Relaxed point defects in CdRh2Se4 (Fd-3m)

Each is one defect in a periodic cell, named by the atoms that it adds and removes. Nearby atoms may have rearranged, and its site needn't be the most stable one. Unless it was free, the lattice is the bulk crystal's, which may come from another functional.

Se in place of one Rh atom (Cd8Rh15Se33, charge +3), relaxed in r2SCAN+rVV10:
56
Lattice="0 0 10.6511 0 -10.6511 0 10.6511 0 0" pbc="T T T"
Rh 2.656 -2.65 0.009
Se 7.802 -10.47 0.177
Se 5.514 -8.182 0.183
Se 2.469 -5.127 0.198
Se 0.181 -2.844 0.185
Cd 1.307 -9.34 1.307
Cd 6.712 -3.945 1.26
Se 5.515 -10.465 2.466
Se 7.802 -8.185 2.461
Se 0.187 -5.134 2.464
Se 2.471 -2.837 2.48
Rh 7.99 -0.011 2.648
Rh 5.319 -7.983 2.665
Se 5.111 -5.521 2.719
Rh 2.665 -5.321 2.682
Rh 10.649 -2.664 2.66
Se 2.825 -7.816 2.828
Se 8.176 -2.483 2.833
Se 10.466 -0.189 2.84
Cd 9.372 -6.721 3.926
Cd 3.934 -1.263 3.941
Se 5.113 -7.928 5.127
Se 2.711 -5.527 5.121
Se 10.459 -2.467 5.13
Se 8.178 -0.201 5.124
Rh 2.667 -7.967 5.323
Se 5.324 -5.325 5.323
Rh 7.979 -2.684 5.316
Rh 10.649 0.001 5.321
Se 2.468 -10.449 5.519
Se 0.188 -8.183 5.513
Se 7.938 -5.123 5.525
Se 5.534 -2.722 5.516
Cd 6.713 -9.388 6.703
Cd 1.274 -3.928 6.719
Se 0.18 -10.462 7.803
Se 2.472 -8.167 7.807
Se 7.821 -2.833 7.813
Se 5.535 -5.13 7.927
Rh 2.656 -10.638 7.995
Rh 10.649 -7.987 7.984
Rh 7.981 -5.329 7.964
Rh 5.327 -2.668 7.977
Se 8.176 -7.813 8.164
Se 10.46 -5.517 8.18
Se 2.844 -2.464 8.183
Se 5.131 -0.186 8.179
Cd 9.34 -1.311 9.337
Cd 3.934 -6.706 9.384
Se 8.179 -5.523 10.447
Se 10.465 -7.807 10.459
Se 5.132 -2.469 10.46
Se 2.843 -0.179 10.466
Rh 7.989 -7.999 10.635
Rh 10.65 -5.326 10.647
Rh 5.323 0 10.648

Se in place of one Rh atom (Cd8Rh15Se33, charge +2, atomic moments summing to 0.8 μB), relaxed in r2SCAN+rVV10:
56
Lattice="0 0 10.6511 0 -10.6511 0 10.6511 0 0" pbc="T T T"
Rh 2.656 -2.655 0.001
Se 7.805 -10.469 0.176
Se 5.513 -8.183 0.175
Se 2.47 -5.133 0.186
Se 0.18 -2.845 0.182
Cd 1.311 -9.339 1.309
Cd 6.705 -3.947 1.275
Se 5.513 -10.47 2.466
Se 7.798 -8.181 2.466
Se 0.183 -5.134 2.465
Se 2.471 -2.847 2.474
Rh 5.316 -7.994 2.651
Se 5.114 -5.522 2.707
Rh 2.655 -5.33 2.66
Rh 10.649 -2.661 2.657
Rh 7.99 -0.005 2.651
Se 2.824 -7.823 2.825
Se 8.176 -2.478 2.844
Se 10.467 -0.186 2.842
Cd 9.362 -6.709 3.938
Cd 3.942 -1.278 3.945
Se 5.114 -7.941 5.123
Se 2.695 -5.532 5.115
Se 10.464 -2.469 5.13
Se 8.176 -0.19 5.129
Rh 2.655 -7.986 5.317
Se 5.323 -5.325 5.323
Rh 7.992 -2.663 5.327
Rh 10.648 0 5.322
Se 2.469 -10.46 5.512
Se 0.183 -8.182 5.513
Se 7.951 -5.118 5.529
Se 5.533 -2.709 5.518
Cd 6.705 -9.373 6.7
Cd 1.284 -3.941 6.706
Se 0.18 -10.464 7.803
Se 2.471 -8.173 7.8
Se 7.822 -2.828 7.82
Se 5.532 -5.128 7.938
Rh 2.657 -10.646 7.99
Rh 10.649 -7.989 7.986
Rh 7.992 -5.321 7.984
Rh 5.33 -2.656 7.99
Se 8.176 -7.804 8.169
Se 10.464 -5.516 8.178
Se 2.849 -2.47 8.178
Se 5.133 -0.18 8.181
Cd 9.337 -1.311 9.336
Cd 3.942 -6.703 9.37
Se 10.467 -7.806 10.461
Se 8.177 -5.516 10.458
Se 5.133 -2.468 10.466
Se 2.841 -0.18 10.465
Rh 7.989 -7.993 10.642
Rh 10.649 -5.326 10.647
Rh 5.323 0 10.649

Cd in place of one Se atom (Cd9Rh16Se31, charge +2), relaxed in r2SCAN+rVV10:
56
Lattice="0 0 10.6511 0 -10.6511 0 10.6511 0 0" pbc="T T T"
Rh 7.971 -7.951 0.01
Se 7.814 -10.438 0.181
Se 5.478 -8.147 0.174
Se 2.511 -5.174 0.176
Se 0.211 -2.838 0.177
Cd 0.984 -9.682 0.94
Cd 6.688 -3.965 1.329
Se 5.477 -10.446 2.47
Se 7.751 -8.148 2.473
Se 0.206 -5.16 2.475
Se 2.503 -2.872 2.453
Cd 2.544 -8.049 2.562
Rh 7.969 -10.611 2.667
Rh 5.281 -7.949 2.672
Rh 2.701 -5.336 2.672
Rh 0.042 -2.67 2.664
Se 5.156 -5.491 2.845
Se 8.2 -2.452 2.848
Se 10.443 -0.201 2.859
Cd 9.286 -6.619 4.001
Cd 4.03 -1.364 4.001
Se 5.157 -7.773 5.128
Se 2.872 -5.491 5.128
Se 10.498 -2.459 5.141
Se 8.185 -0.151 5.147
Rh 0.022 -10.626 5.318
Rh 2.701 -7.948 5.282
Rh 5.351 -5.304 5.313
Rh 8.021 -2.632 5.324
Se 2.51 -10.443 5.445
Se 0.207 -8.141 5.459
Se 7.831 -5.107 5.512
Se 5.546 -2.828 5.511
Cd 1.358 -3.972 6.648
Cd 6.688 -9.291 6.655
Se 2.503 -8.166 7.747
Se 0.21 -10.441 7.78
Se 5.545 -5.107 7.789
Se 7.838 -2.82 7.8
Rh 2.697 -10.629 7.934
Rh 0.041 -7.955 7.95
Rh 8.018 -5.297 7.986
Rh 5.362 -2.636 7.981
Se 5.177 -0.161 8.15
Se 8.2 -7.774 8.17
Se 10.497 -5.478 8.158
Se 2.883 -2.466 8.153
Cd 4.031 -6.618 9.255
Cd 9.337 -1.308 9.312
Se 10.445 -7.759 10.42
Se 2.888 -0.213 10.405
Se 8.186 -5.472 10.467
Se 5.178 -2.468 10.457
Rh 5.353 -10.63 10.637
Rh 0.023 -5.299 10.641
Rh 2.699 -2.684 10.641

Cd in place of one Se atom (Cd9Rh16Se31, charge -1, atomic moments summing to 0.9 μB), relaxed in r2SCAN+rVV10:
56
Lattice="0 0 10.6511 0 -10.6511 0 10.6511 0 0" pbc="T T T"
Rh 5.317 -10.642 0.004
Rh 7.97 -7.973 0.009
Rh 0.001 -5.337 0.019
Se 7.793 -10.456 0.192
Se 5.474 -8.162 0.205
Se 2.492 -5.184 0.213
Se 0.196 -2.858 0.196
Cd 1.132 -9.527 1.12
Cd 6.642 -3.996 1.362
Se 5.474 -10.442 2.484
Se 7.854 -8.172 2.476
Se 0.203 -5.161 2.506
Se 2.474 -2.797 2.466
Rh 7.97 -10.639 2.675
Cd 2.668 -7.993 2.654
Rh 5.369 -7.963 2.683
Rh 2.694 -5.302 2.704
Rh 0.002 -2.664 2.677
Se 10.433 -0.215 2.839
Se 5.135 -5.52 2.865
Se 8.159 -2.48 2.864
Cd 9.329 -6.649 3.999
Cd 3.993 -1.329 3.997
Se 5.135 -7.783 5.127
Se 2.864 -5.5 5.147
Se 10.483 -2.467 5.156
Se 8.167 -0.16 5.16
Rh 0.002 -10.63 5.309
Rh 2.694 -7.943 5.345
Rh 5.347 -5.31 5.338
Rh 8.001 -2.644 5.344
Se 2.493 -10.434 5.465
Se 0.203 -8.142 5.486
Se 7.83 -5.129 5.517
Se 5.52 -2.826 5.515
Cd 1.34 -3.999 6.649
Cd 6.642 -9.285 6.651
Se 0.195 -10.451 7.788
Se 5.521 -5.132 7.822
Se 7.825 -2.821 7.826
Se 2.473 -8.18 7.851
Rh 0.001 -7.971 7.983
Rh 8.002 -5.304 8.002
Rh 5.345 -2.654 7.993
Rh 2.677 0.001 7.968
Se 8.159 -7.784 8.167
Se 10.484 -5.492 8.181
Se 2.864 -2.494 8.152
Se 5.16 -0.174 8.166
Cd 3.994 -6.65 9.318
Cd 9.347 -1.307 9.34
Se 10.433 -7.808 10.431
Se 2.84 -0.225 10.424
Se 8.166 -5.488 10.486
Se 5.161 -2.48 10.473
Rh 2.679 -2.681 10.647

Rh in place of one Se atom (Cd8Rh17Se31, charge +1, atomic moments summing to 2 μB), relaxed in r2SCAN+rVV10:
56
Lattice="0 0 10.6511 0 -10.6511 0 10.6511 0 0" pbc="T T T"
Rh 7.986 -7.991 0.013
Se 7.806 -10.474 0.176
Se 5.495 -8.182 0.171
Se 2.475 -5.167 0.186
Se 0.179 -2.848 0.176
Cd 6.667 -3.985 1.32
Cd 1.38 -9.294 1.353
Se 5.495 -10.478 2.463
Se 7.802 -8.155 2.49
Se 0.169 -5.142 2.479
Se 2.491 -2.822 2.466
Rh 7.985 -10.63 2.659
Rh 5.279 -7.993 2.657
Rh 2.653 -5.336 2.675
Rh 0.015 -2.653 2.657
Se 5.128 -5.517 2.832
Se 8.18 -2.466 2.836
Se 10.471 -0.172 2.835
Rh 2.89 -7.734 2.912
Cd 9.31 -6.641 4.007
Cd 4.004 -1.331 4.006
Se 5.128 -7.811 5.133
Se 2.826 -5.502 5.146
Se 10.466 -2.47 5.132
Se 8.165 -0.181 5.137
Rh 10.642 -10.646 5.313
Rh 2.653 -7.974 5.311
Rh 5.316 -5.331 5.311
Rh 7.985 -2.664 5.312
Se 2.475 -10.463 5.483
Se 0.169 -8.166 5.508
Se 7.798 -5.143 5.508
Se 5.507 -2.853 5.508
Cd 6.667 -9.328 6.662
Cd 1.307 -3.98 6.667
Se 0.179 -10.474 7.795
Se 2.49 -8.178 7.825
Se 5.508 -5.142 7.791
Se 7.807 -2.848 7.795
Rh 2.662 -10.648 7.969
Rh 0.014 -7.994 7.997
Rh 7.986 -5.33 7.988
Rh 5.326 -2.67 7.982
Se 8.179 -7.808 8.177
Se 10.467 -5.518 8.174
Se 2.845 -2.479 8.165
Se 5.14 -0.192 8.158
Cd 4.005 -6.641 9.316
Cd 9.318 -1.332 9.315
Se 10.471 -7.809 10.477
Se 8.164 -5.513 10.47
Se 5.141 -2.487 10.459
Se 2.834 -0.196 10.454
Rh 10.641 -5.329 10.648
Rh 2.662 -2.682 10.646
Rh 5.321 -0.01 10.634

Rh in place of one Se atom (Cd8Rh17Se31, charge +3), loosely relaxed in r2SCAN+rVV10:
56
Lattice="0 0 10.6511 0 -10.6511 0 10.6511 0 0" pbc="T T T"
Rh 7.968 -7.99 0.024
Rh 10.583 -5.366 0.014
Rh 2.674 -2.68 0.041
Rh 5.293 -0.073 0
Se 7.81 -10.495 0.176
Se 5.499 -8.319 0.241
Se 2.344 -5.15 0.233
Se 0.165 -2.857 0.185
Rh 3.811 -6.838 0.989
Cd 6.674 -3.986 1.376
Cd 1.862 -8.772 1.606
Se 5.519 -10.561 2.49
Se 7.796 -8.177 2.488
Se 0.083 -5.12 2.505
Se 2.468 -2.831 2.493
Rh 8.033 -10.622 2.659
Rh 5.337 -8.102 2.738
Rh 2.547 -5.281 2.746
Rh 0.017 -2.621 2.671
Se 5.075 -5.58 2.818
Se 10.566 -0.084 2.82
Se 8.201 -2.441 2.851
Cd 9.261 -6.643 4.048
Cd 4.019 -1.374 4.057
Se 10.459 -2.474 5.133
Se 8.174 -0.186 5.134
Se 5.079 -7.852 5.169
Se 2.787 -5.562 5.166
Rh 2.612 -8.028 5.25
Rh 5.267 -5.373 5.338
Rh 7.978 -2.671 5.32
Rh 10.645 -0.014 5.312
Se 2.457 -10.492 5.468
Se 0.156 -8.196 5.473
Se 7.767 -5.15 5.516
Se 5.504 -2.888 5.519
Cd 6.668 -9.364 6.677
Cd 1.283 -3.987 6.682
Se 2.414 -8.241 7.693
Se 0.157 -10.493 7.809
Se 5.527 -5.13 7.774
Se 7.798 -2.859 7.806
Rh 10.636 -8.015 7.984
Rh 7.978 -5.343 8.003
Rh 5.313 -2.683 7.996
Rh 2.636 -0.016 7.994
Se 8.165 -7.821 8.196
Se 10.45 -5.541 8.188
Se 2.826 -2.49 8.203
Se 5.119 -0.214 8.172
Cd 3.959 -6.682 9.003
Cd 9.311 -1.348 9.323
Se 10.465 -7.844 10.517
Se 8.12 -5.525 10.479
Se 5.134 -2.53 10.474
Se 2.809 -0.183 10.499

Rh in place of one Se atom (Cd8Rh17Se31, charge +5), loosely relaxed in r2SCAN+rVV10:
56
Lattice="0 0 10.6511 0 -10.6511 0 10.6511 0 0" pbc="T T T"
Rh 7.995 -8.008 0.04
Rh 5.32 -0.086 0.019
Se 2.384 -5.222 0.142
Rh 2.671 -2.702 0.093
Se 7.827 -10.503 0.18
Se 5.466 -8.315 0.16
Se 0.178 -2.864 0.187
Rh 3.775 -6.906 1.088
Cd 6.728 -3.971 1.342
Cd 1.754 -8.907 1.476
Se 5.557 -10.539 2.49
Se 7.866 -8.165 2.491
Se 0.146 -5.069 2.483
Se 2.475 -2.761 2.527
Rh 8.056 -10.598 2.671
Se 5.085 -5.587 2.748
Rh 0.044 -2.568 2.666
Rh 5.449 -8.094 2.755
Rh 2.607 -5.173 2.77
Se 8.213 -2.435 2.848
Se 10.573 -0.056 2.828
Cd 9.336 -6.574 4.049
Cd 4.042 -1.286 4.093
Se 5.069 -7.852 5.149
Se 10.433 -2.448 5.144
Se 2.763 -5.542 5.158
Se 8.159 -0.183 5.15
Rh 10.627 -10.648 5.334
Rh 2.601 -8.027 5.304
Rh 5.233 -5.378 5.302
Rh 7.962 -2.668 5.299
Se 2.44 -10.489 5.533
Se 0.148 -8.183 5.504
Se 7.746 -5.152 5.485
Se 5.489 -2.885 5.506
Cd 6.635 -9.375 6.688
Cd 1.254 -3.984 6.688
Se 2.393 -8.251 7.732
Se 5.503 -5.147 7.738
Se 0.144 -10.509 7.828
Se 7.759 -2.879 7.788
Rh 10.608 -8.036 8.005
Rh 7.948 -5.365 7.969
Rh 5.268 -2.703 7.982
Rh 2.618 -0.026 8.033
Se 8.137 -7.83 8.197
Se 10.421 -5.553 8.173
Se 2.803 -2.497 8.217
Se 5.102 -0.237 8.19
Cd 3.993 -6.7 9.037
Cd 9.279 -1.395 9.308
Se 10.467 -7.823 10.501
Se 8.128 -5.532 10.457
Se 5.146 -2.544 10.475
Se 2.835 -0.221 10.524
Rh 10.604 -5.358 10.649

Rh in place of one Se atom (Cd8Rh17Se31, charge +2, atomic moments summing to 0.9 μB), relaxed in r2SCAN+rVV10:
56
Lattice="0 0 10.6511 0 -10.6511 0 10.6511 0 0" pbc="T T T"
Rh 7.967 -7.997 0.035
Rh 10.577 -5.365 0.015
Rh 2.663 -2.682 0.025
Rh 5.295 -0.073 0.003
Se 7.808 -10.499 0.187
Se 5.5 -8.318 0.231
Se 2.346 -5.153 0.216
Se 0.156 -2.853 0.18
Rh 3.803 -6.854 0.979
Cd 6.655 -3.997 1.382
Cd 1.882 -8.765 1.61
Se 5.514 -10.555 2.493
Se 7.79 -8.176 2.504
Se 0.08 -5.109 2.502
Se 2.458 -2.83 2.482
Rh 8.025 -10.625 2.671
Rh 5.32 -8.087 2.734
Rh 2.539 -5.282 2.722
Rh 0.009 -2.609 2.663
Se 5.058 -5.57 2.842
Se 8.192 -2.447 2.849
Se 10.558 -0.081 2.814
Cd 9.276 -6.648 4.044
Cd 4.008 -1.379 4.045
Se 2.793 -5.572 5.148
Se 10.462 -2.473 5.129
Se 8.171 -0.186 5.14
Se 5.086 -7.853 5.169
Rh 2.624 -8.033 5.254
Rh 5.281 -5.372 5.337
Rh 7.981 -2.67 5.32
Rh 10.639 -0.012 5.307
Se 2.459 -10.503 5.477
Se 0.162 -8.195 5.483
Se 7.776 -5.152 5.517
Se 5.505 -2.885 5.516
Cd 6.669 -9.357 6.681
Cd 1.297 -3.998 6.666
Se 2.425 -8.238 7.695
Se 0.16 -10.494 7.801
Se 5.531 -5.129 7.779
Se 7.803 -2.858 7.806
Rh 10.645 -8.015 7.998
Rh 7.984 -5.343 8.003
Rh 5.318 -2.679 7.995
Rh 2.641 -0.02 7.996
Se 8.172 -7.824 8.204
Se 10.457 -5.541 8.189
Se 2.831 -2.494 8.192
Se 5.121 -0.212 8.176
Cd 3.959 -6.673 9.006
Cd 9.312 -1.338 9.321
Se 10.473 -7.847 10.533
Se 8.115 -5.528 10.486
Se 5.126 -2.534 10.474
Se 2.805 -0.175 10.51

Rh in place of one Cd atom (Cd7Rh17Se32, charge +1), relaxed in r2SCAN+rVV10:
56
Lattice="0 0 10.6511 0 -10.6511 0 10.6511 0 0" pbc="T T T"
Rh 8.016 -8.001 0.045
Rh 0.018 -5.346 0.045
Se 7.816 -10.473 0.173
Se 5.507 -8.187 0.154
Se 2.49 -5.14 0.169
Se 0.2 -2.84 0.156
Rh 1.326 -9.317 1.329
Cd 6.658 -3.992 1.35
Se 5.506 -10.494 2.458
Se 7.757 -8.148 2.498
Se 0.158 -5.088 2.497
Se 2.509 -2.844 2.462
Rh 8.016 -10.601 2.645
Rh 5.246 -8.039 2.609
Rh 2.611 -5.352 2.638
Rh 0.054 -2.581 2.61
Se 2.693 -7.897 2.748
Se 5.095 -5.552 2.811
Se 8.216 -2.431 2.813
Se 10.551 -0.014 2.756
Cd 9.3 -6.637 4.01
Cd 4.011 -1.342 4.014
Se 5.096 -7.835 5.096
Se 2.811 -5.528 5.119
Se 10.501 -2.431 5.098
Se 8.188 -0.151 5.124
Rh 0.018 -10.602 5.3
Rh 2.612 -8.01 5.294
Rh 5.307 -5.349 5.296
Rh 8.014 -2.644 5.298
Se 2.49 -10.478 5.509
Se 7.803 -5.138 5.51
Se 5.525 -2.862 5.498
Se 0.159 -8.15 5.559
Cd 6.658 -9.298 6.654
Cd 1.316 -3.992 6.655
Se 0.2 -10.492 7.806
Se 2.508 -8.183 7.802
Se 5.525 -5.149 7.783
Se 7.814 -2.861 7.785
Rh 2.667 -10.646 8
Rh 8.014 -5.347 8.004
Rh 5.33 -2.666 7.981
Rh 0.053 -8.038 8.066
Se 8.215 -7.832 8.215
Se 10.501 -5.55 8.215
Se 2.848 -2.47 8.175
Se 5.142 -0.185 8.17
Cd 4.012 -6.633 9.304
Cd 9.297 -1.344 9.303
Se 8.188 -5.522 10.497
Se 5.142 -2.475 10.462
Se 10.552 -7.889 10.634
Rh 2.667 -2.649 10.649
Se 2.758 -0.07 10.581
Rh 5.32 -0.003 10.642

Rh in place of one Cd atom (Cd7Rh17Se32, charge +2, atomic moments summing to 0.9 μB), relaxed in r2SCAN+rVV10:
56
Lattice="0 0 10.6511 0 -10.6511 0 10.6511 0 0" pbc="T T T"
Rh 5.301 -10.632 0.014
Rh 8.024 -8.011 0.038
Rh 0.026 -5.355 0.039
Rh 2.646 -2.636 0.016
Se 7.801 -10.48 0.168
Se 5.523 -8.173 0.161
Se 2.494 -5.133 0.166
Se 0.186 -2.857 0.161
Rh 1.32 -9.305 1.341
Cd 6.656 -3.991 1.339
Se 5.523 -10.487 2.473
Se 7.779 -8.152 2.494
Se 0.164 -5.112 2.493
Se 2.502 -2.858 2.474
Rh 8.024 -10.608 2.636
Rh 5.28 -8.03 2.618
Rh 2.62 -5.357 2.633
Rh 0.046 -2.616 2.617
Se 2.736 -7.904 2.743
Se 10.569 -0.067 2.744
Se 5.105 -5.546 2.815
Se 8.21 -2.439 2.816
Cd 9.284 -6.621 4.026
Cd 4.02 -1.352 4.019
Se 5.105 -7.83 5.102
Se 2.814 -5.53 5.117
Se 10.498 -2.438 5.102
Se 8.193 -0.151 5.119
Rh 0.027 -10.607 5.292
Rh 2.62 -8.014 5.29
Rh 5.304 -5.345 5.3
Rh 8.01 -2.639 5.3
Se 2.495 -10.481 5.515
Se 0.164 -8.152 5.536
Se 7.795 -5.128 5.519
Se 5.523 -2.86 5.511
Cd 6.657 -9.308 6.656
Cd 1.324 -3.991 6.656
Se 0.186 -10.486 7.79
Se 2.502 -8.172 7.788
Se 5.523 -5.136 7.786
Se 7.803 -2.859 7.786
Rh 2.646 -10.629 8.012
Rh 0.045 -8.031 8.031
Rh 8.01 -5.345 8.009
Rh 5.319 -2.653 7.994
Se 8.21 -7.83 8.207
Se 10.497 -5.545 8.207
Se 2.834 -2.458 8.188
Se 5.127 -0.17 8.187
Cd 4.021 -6.627 9.295
Cd 9.291 -1.353 9.294
Se 8.192 -5.529 10.497
Se 5.127 -2.459 10.477
Se 10.569 -7.903 10.581
Se 2.734 -0.063 10.585
